Relaxed structures: P63/m Nb3Se4(10-10) on Pnma Co2Si(100)

3 cells of Nb3Se4(10-10) on 4 of Co2Si(100), with [1-210] along [021]; the film is strained by +1.7% and −4.0% in the plane and +1.3% along its normal. The learned potential PET-MAD placed the film on the substrate, for up to three pairs of terminations. DFT then relaxed up to 6 Å on each side of the interface, with the rest of the substrate held and the rest of the film rigid, and the same atoms of each slab alone.

The strained slab of P63/m Nb3Se4(10-10) alone (36 Nb and 48 Se atoms), relaxed in r2SCAN+rVV10:
84
Lattice="7.3186 6.9824 0 -7.3186 6.9824 0 0 0 30.24" pbc="T T F"
Nb 2.847 4.838 7.11
Nb 0.408 7.165 7.11
Nb -2.032 9.493 7.11
Se 4.588 6.615 7.233
Se 2.149 8.943 7.233
Se -0.291 11.27 7.233
Se 0.668 5.01 8.443
Se -1.772 7.338 8.443
Se -4.211 9.665 8.443
Nb 2.522 6.895 8.793
Nb 0.082 9.223 8.793
Nb -2.357 11.55 8.793
Se 4.22 8.475 10.382
Se 1.781 10.802 10.382
Se -0.659 13.13 10.382
Se 0.445 2.456 10.94
Se -1.995 4.784 10.94
Se 3.245 5.248 10.857
Se -4.434 7.111 10.94
Se 0.805 7.576 10.857
Se -1.634 9.903 10.857
Nb 0.546 4.979 11.31
Nb -1.893 7.306 11.31
Nb -4.333 9.634 11.31
Nb 5.892 7.774 12.209
Nb 3.453 10.101 12.209
Nb 1.013 12.429 12.209
Nb 3.034 7.374 12.454
Nb 0.594 9.701 12.454
Nb -1.845 12.029 12.454
Nb 1.076 3.177 13.389
Nb -1.364 5.505 13.389
Nb -3.803 7.832 13.389
Se 1.187 5.701 13.734
Se -1.253 8.028 13.734
Se -3.692 10.355 13.734
Se -1.636 2.911 13.808
Se -4.075 5.239 13.808
Se -6.515 7.566 13.808
Se 4.712 6.676 14.29
Se 2.272 9.003 14.29
Se -0.167 11.331 14.29
Nb -0.89 1.295 15.812
Nb -3.33 3.622 15.812
Nb -5.769 5.95 15.812
Se 0.941 3.106 16.21
Se -1.499 5.433 16.21
Se -3.938 7.761 16.21
Se 4.322 8.534 17.292
Se 1.883 10.861 17.292
Se -0.557 13.189 17.292
Nb -1.161 3.361 17.692
Nb -3.601 5.689 17.692
Nb -6.04 8.016 17.692
Se 0.516 4.914 19.308
Se -1.923 7.242 19.308
Se -4.363 9.569 19.308
Se 4.004 5.836 19.61
Se 1.565 8.163 19.61
Se -0.875 10.491 19.61
Se -0.475 1.678 19.677
Se -2.914 4.006 19.677
Se -5.354 6.333 19.677
Nb 4.13 8.387 20.01
Nb 1.69 10.715 20.01
Nb -0.749 13.042 20.01
Nb 2.193 4.214 21.148
Nb -0.247 6.542 21.148
Nb -2.686 8.869 21.148
Nb -0.731 3.763 21.273
Nb -3.171 6.091 21.273
Nb -5.61 8.418 21.273
Nb 4.585 6.479 21.997
Nb 2.146 8.807 21.997
Nb -0.294 11.134 21.997
Se 4.668 8.981 22.54
Se 2.228 11.309 22.54
Se -0.211 13.636 22.54
Se 2.009 6.321 22.789
Se -0.431 8.648 22.789
Se -2.87 10.976 22.789
Se 0.931 3.053 23.088
Se -1.509 5.38 23.088
Se -3.948 7.708 23.088

The interface (80 Co, 36 Nb, 48 Se and 40 Si atoms), relaxed in r2SCAN+rVV10:
204
Lattice="7.3186 6.9824 0 -7.3186 6.9824 0 0 0 43.2" pbc="T T F"
Co -2.742 5.004 7.286
Co 0.917 5.004 7.286
Co 4.577 5.004 7.286
Co 0.917 11.986 7.286
Si -2.744 2.738 7.864
Si 0.915 2.738 7.864
Co -6.402 7.441 7.858
Co -2.743 7.441 7.858
Co 0.916 7.441 7.858
Co 4.575 7.441 7.858
Si -2.744 9.72 7.864
Si 0.916 9.72 7.864
Si -4.572 6.22 8.199
Si -0.913 6.22 8.199
Si 2.746 6.22 8.199
Si 6.405 6.22 8.199
Co -0.914 3.953 8.551
Co 2.745 3.953 8.551
Co -0.914 10.935 8.551
Co 2.745 10.935 8.551
Co -0.914 1.607 9.033
Co -4.573 8.589 9.033
Co -0.914 8.589 9.033
Co 2.745 8.589 9.033
Co -2.744 5.461 9.497
Co 0.916 5.461 9.497
Co 4.575 5.461 9.497
Co 0.915 12.443 9.497
Co -2.745 3.063 10.152
Co 0.914 3.063 10.152
Si -6.402 7.739 10.209
Si -2.743 7.739 10.209
Si 0.916 7.739 10.209
Si 4.575 7.739 10.209
Co -2.745 10.045 10.152
Co 0.914 10.045 10.152
Si -0.914 4.227 10.788
Si 2.745 4.227 10.788
Co -4.574 6.537 10.818
Co -0.915 6.537 10.818
Co 2.744 6.537 10.818
Co 6.404 6.537 10.818
Si -0.914 11.209 10.788
Si 2.745 11.209 10.788
Co -0.915 1.944 11.476
Co -4.575 8.927 11.476
Co -0.915 8.927 11.476
Co 2.744 8.927 11.476
Co -2.744 5.034 11.871
Co 0.915 5.034 11.871
Co 4.574 5.034 11.871
Co 0.915 12.017 11.871
Co -6.404 7.435 12.483
Co -2.744 7.435 12.483
Co 0.915 7.435 12.483
Co 4.574 7.435 12.483
Si -2.744 2.753 12.611
Si 0.915 2.753 12.611
Si -2.744 9.735 12.611
Si 0.915 9.735 12.611
Si -4.574 6.244 13.103
Si -0.915 6.244 13.103
Si 2.744 6.244 13.103
Si 6.404 6.244 13.103
Co -0.918 3.94 13.25
Co 2.746 3.942 13.264
Co -0.92 10.932 13.258
Co 2.748 10.932 13.257
Co -0.895 8.524 13.848
Co -0.911 1.534 13.863
Co -4.586 8.524 13.863
Co 2.733 8.519 13.852
Co -2.732 5.436 14.248
Co 0.916 5.443 14.257
Co 4.577 5.431 14.281
Co 0.897 12.432 14.273
Co -2.761 3.05 14.909
Co 0.914 3.041 14.907
Si -2.722 7.726 14.895
Si 4.564 7.713 14.906
Co -2.738 10.009 14.932
Co 0.91 10.042 14.87
Si -6.427 7.735 15.007
Si 0.92 7.736 14.988
Si -0.904 4.225 15.536
Co -4.572 6.554 15.479
Si 2.743 4.189 15.568
Co -0.899 6.539 15.552
Co 2.73 6.513 15.579
Co 6.397 6.537 15.618
Si -0.914 11.201 15.568
Si 2.725 11.222 15.56
Co -0.934 1.969 16.3
Co -4.572 8.909 16.32
Co -0.847 8.945 16.276
Co 2.671 8.958 16.253
Co 4.532 5.031 16.714
Co -2.715 5.079 16.672
Co 0.934 5.069 16.679
Co 0.917 12.062 16.721
Co 4.498 7.357 17.083
Co -2.709 7.453 17.075
Co 0.939 7.446 17.229
Si -2.797 2.809 17.287
Co -6.495 7.464 17.3
Si 0.944 2.784 17.386
Si -2.752 9.728 17.508
Si -4.561 6.274 17.607
Si -0.873 6.175 17.784
Si 0.967 9.638 17.797
Si 2.721 6.149 17.896
Si 6.321 6.165 17.883
Co -0.89 10.87 17.921
Co -0.895 3.873 18.025
Co 2.744 3.867 18.131
Co 2.778 10.998 18.102
Co 2.999 8.476 18.52
Co -1.442 1.388 18.631
Co -1.085 8.336 18.561
Co -4.403 8.161 18.826
Nb -2.536 3.388 19.823
Nb 0.521 1.061 19.869
Nb -4.679 5.599 20.017
Se -0.49 5.049 20.201
Se 2.259 3.066 20.286
Se -2.617 7.571 20.274
Se 5.529 8.277 21.143
Se 0.597 12.993 21.429
Se 2.905 10.539 21.538
Nb 0.108 3.055 21.731
Nb -2.537 5.443 21.779
Nb -4.776 7.878 21.812
Se 1.72 4.717 23.291
Se -0.736 7.037 23.28
Se -3.134 9.403 23.312
Se -1.684 3.797 23.722
Se 0.755 1.502 23.76
Se -4.145 6.178 23.784
Se 5.244 5.691 23.851
Se 2.814 8.015 23.859
Se 0.36 10.346 23.869
Nb 5.348 8.202 24.223
Nb 2.903 10.546 24.225
Nb 0.464 12.872 24.225
Nb 3.393 4.03 25.133
Nb 0.942 6.351 25.117
Nb -1.477 8.673 25.129
Nb 0.538 3.63 25.365
Nb -1.902 5.957 25.365
Nb -4.341 8.285 25.365
Nb 5.898 6.416 26.3
Nb 3.459 8.743 26.3
Nb 1.019 11.071 26.3
Se -1.309 1.957 26.646
Se -3.749 4.284 26.646
Se -6.188 6.612 26.646
Se 3.187 6.15 26.719
Se 0.747 8.477 26.719
Se -1.692 10.805 26.719
Se 2.216 2.932 27.201
Se -0.224 5.26 27.201
Se -2.663 7.587 27.201
Nb 3.932 4.534 28.724
Nb 1.493 6.861 28.724
Nb -0.947 9.188 28.724
Se 5.763 6.345 29.121
Se 3.324 8.672 29.121
Se 0.884 10.999 29.121
Se 1.826 4.79 30.203
Se -0.613 7.118 30.203
Se -3.053 9.445 30.203
Nb 3.662 6.6 30.603
Nb 1.222 8.928 30.603
Nb -1.217 11.255 30.603
Se 5.339 8.153 32.219
Se 2.899 10.48 32.219
Se 0.46 12.808 32.219
Se 1.508 2.092 32.521
Se -0.931 4.42 32.521
Se -3.371 6.747 32.521
Se 4.348 4.917 32.588
Se 1.908 7.244 32.588
Se -0.531 9.572 32.588
Nb 1.634 4.644 32.921
Nb -0.806 6.971 32.921
Nb -3.245 9.299 32.921
Nb -0.303 0.471 34.059
Nb -2.743 2.798 34.059
Nb -5.182 5.126 34.059
Nb 4.091 7.002 34.184
Nb 1.652 9.329 34.184
Nb -0.788 11.657 34.184
Nb 2.089 2.736 34.909
Nb -0.35 5.063 34.909
Nb -2.79 7.39 34.909
Se 2.172 5.237 35.451
Se -0.268 7.565 35.451
Se -2.707 9.892 35.451
Se -0.487 2.577 35.701
Se -2.927 4.905 35.701
Se -5.366 7.232 35.701
Se 5.753 6.292 35.999
Se 3.314 8.619 35.999
Se 0.874 10.947 35.999

The interface (80 Co, 36 Nb, 48 Se and 40 Si atoms), relaxed in r2SCAN+rVV10:
204
Lattice="7.3186 6.9824 0 -7.3186 6.9824 0 0 0 43.2" pbc="T T F"
Co -0.908 1.783 7.255
Co -4.568 8.766 7.255
Co -0.908 8.765 7.255
Co 2.751 8.766 7.255
Co -2.738 5.115 7.577
Co 0.921 5.115 7.577
Co 4.58 5.115 7.577
Co 0.921 12.098 7.577
Si -2.74 2.857 8.11
Si 0.919 2.857 8.11
Si -2.74 9.839 8.11
Si 0.919 9.839 8.11
Co -6.402 7.501 8.328
Co -2.743 7.501 8.328
Co 0.916 7.501 8.328
Co 4.576 7.501 8.328
Si -4.572 6.232 8.449
Si -0.913 6.232 8.449
Si 2.746 6.232 8.449
Si 6.406 6.232 8.449
Co -0.912 3.977 8.868
Co 2.748 3.977 8.868
Co -0.912 10.959 8.868
Co 2.748 10.959 8.868
Co -0.913 1.551 9.536
Co -4.573 8.533 9.536
Co -0.913 8.533 9.536
Co 2.746 8.533 9.536
Co -2.747 5.492 9.859
Co 0.912 5.492 9.859
Co 4.571 5.492 9.859
Co 0.912 12.474 9.859
Co -2.745 3.064 10.472
Co 0.914 3.064 10.472
Co -2.745 10.046 10.472
Co 0.914 10.046 10.472
Si -6.403 7.742 10.673
Si -2.744 7.742 10.673
Si 0.916 7.742 10.673
Si 4.575 7.742 10.673
Si -0.915 4.223 11.132
Si 2.745 4.223 11.132
Si -0.915 11.206 11.132
Si 2.745 11.206 11.132
Co -4.575 6.527 11.237
Co -0.916 6.527 11.237
Co 2.743 6.527 11.237
Co 6.402 6.527 11.237
Co -0.916 1.975 11.896
Co -4.575 8.957 11.896
Co -0.916 8.957 11.896
Co 2.744 8.957 11.896
Co -2.746 5.023 12.252
Co 0.913 5.023 12.252
Co 4.572 5.023 12.252
Co 0.913 12.005 12.252
Co -6.404 7.435 12.893
Co -2.744 7.435 12.893
Co 0.915 7.435 12.893
Co 4.574 7.435 12.893
Si -2.744 2.753 13.021
Si 0.915 2.753 13.021
Si -2.744 9.735 13.021
Si 0.915 9.735 13.021
Si -4.569 6.247 13.497
Si -0.915 6.244 13.498
Si 2.74 6.236 13.492
Si 6.404 6.236 13.479
Co 2.743 3.945 13.65
Co -0.917 10.928 13.644
Co 2.747 10.931 13.649
Co -0.913 3.95 13.666
Co -0.902 1.54 14.271
Co -4.56 8.511 14.29
Co -0.928 8.509 14.273
Co 2.74 8.515 14.267
Co 4.573 5.441 14.642
Co 0.924 12.438 14.643
Co 0.909 5.446 14.661
Co -2.74 5.462 14.658
Co -2.731 3.045 15.3
Co 0.916 3.041 15.318
Si 4.572 7.724 15.332
Co -2.754 10.025 15.318
Co 0.921 10.03 15.287
Si -6.396 7.738 15.414
Si 0.919 7.718 15.37
Si -2.737 7.746 15.496
Si 2.737 4.198 15.947
Co 6.403 6.537 15.905
Si -0.915 11.194 15.914
Si 2.747 11.2 15.935
Si -0.91 4.198 15.979
Co -4.571 6.545 15.966
Co -0.914 6.527 15.983
Co 2.754 6.51 15.957
Co -0.918 1.91 16.721
Co -0.87 8.901 16.687
Co 2.781 8.928 16.683
Co -4.59 8.941 16.752
Co -2.761 5.073 17.049
Co 4.551 5.027 17.097
Co 0.957 5.056 17.1
Co 0.914 12.061 17.051
Co 4.524 7.439 17.53
Co 0.941 7.399 17.572
Co -6.413 7.435 17.701
Si -2.707 9.718 17.727
Si 1.003 9.715 17.708
Si -2.734 2.777 17.777
Si 0.887 2.79 17.792
Co -2.768 7.383 17.791
Si 6.292 6.173 18.045
Si -4.592 6.132 18.169
Si -0.876 6.146 18.187
Si 2.756 6.14 18.18
Co -0.929 3.948 18.315
Co -0.798 10.851 18.286
Co 2.753 10.889 18.4
Co 2.78 3.888 18.52
Nb -4.595 8.577 19.626
Nb -2.4 11.312 19.935
Nb 0.536 13.201 19.979
Se -0.454 9.431 20.272
Se -2.615 6.991 20.352
Se 2.3 11.35 20.6
Se 2.783 3.797 21.165
Se 0.71 1.405 21.283
Se 5.617 6.248 21.423
Nb -4.742 6.631 21.828
Nb -2.53 9.142 21.764
Nb 0.031 11.294 21.906
Se -3.084 5.071 23.339
Se -0.701 7.444 23.299
Se 1.754 9.703 23.343
Se 2.867 6.434 23.85
Se -4.108 8.324 23.776
Se -1.715 10.65 23.791
Se 0.823 12.966 23.819
Se 0.399 4.12 23.871
Se 5.299 8.781 23.875
Nb 0.523 1.593 24.23
Nb 2.921 3.918 24.237
Nb 5.416 6.266 24.238
Nb -1.43 5.804 25.151
Nb 0.971 8.098 25.156
Nb 3.432 10.432 25.153
Nb -4.305 6.18 25.385
Nb -1.865 8.508 25.385
Nb 0.574 10.835 25.385
Nb 1.056 3.394 26.32
Nb 3.495 5.722 26.32
Nb 5.935 8.049 26.32
Se -1.655 3.661 26.739
Se 0.784 5.988 26.739
Se -6.152 7.854 26.665
Se 3.223 8.315 26.739
Se -3.712 10.181 26.665
Se -1.273 12.509 26.665
Se -2.626 6.878 27.221
Se -0.187 9.206 27.221
Se 2.253 11.533 27.221
Nb -0.91 5.277 28.743
Nb 1.529 7.604 28.743
Nb 3.969 9.932 28.743
Se 0.921 3.466 29.141
Se 3.36 5.793 29.141
Se 5.8 8.121 29.141
Se -3.016 5.02 30.223
Se -0.577 7.348 30.223
Se 1.863 9.675 30.223
Nb -1.181 3.21 30.623
Nb 1.259 5.538 30.623
Nb 3.698 7.865 30.623
Se 0.496 1.658 32.239
Se 2.936 3.985 32.239
Se 5.375 6.313 32.239
Se -3.334 7.718 32.541
Se -0.895 10.046 32.541
Se 1.545 12.373 32.541
Se -0.495 4.893 32.608
Se 1.945 7.221 32.608
Se 4.384 9.548 32.608
Nb -3.209 5.167 32.941
Nb -0.769 7.494 32.941
Nb 1.67 9.822 32.941
Nb 2.173 2.357 34.079
Nb 4.613 4.685 34.079
Nb 7.052 7.012 34.079
Nb -0.751 2.808 34.204
Nb 1.688 5.136 34.204
Nb 4.128 7.463 34.204
Nb -2.753 7.075 34.928
Nb -0.314 9.402 34.928
Nb 2.126 11.73 34.928
Se -2.67 4.573 35.471
Se -0.231 6.9 35.471
Se 2.209 9.228 35.471
Se -5.33 7.233 35.72
Se -2.89 9.561 35.72
Se -0.451 11.888 35.72
Se 0.911 3.519 36.019
Se 3.351 5.846 36.019
Se 5.79 8.174 36.019
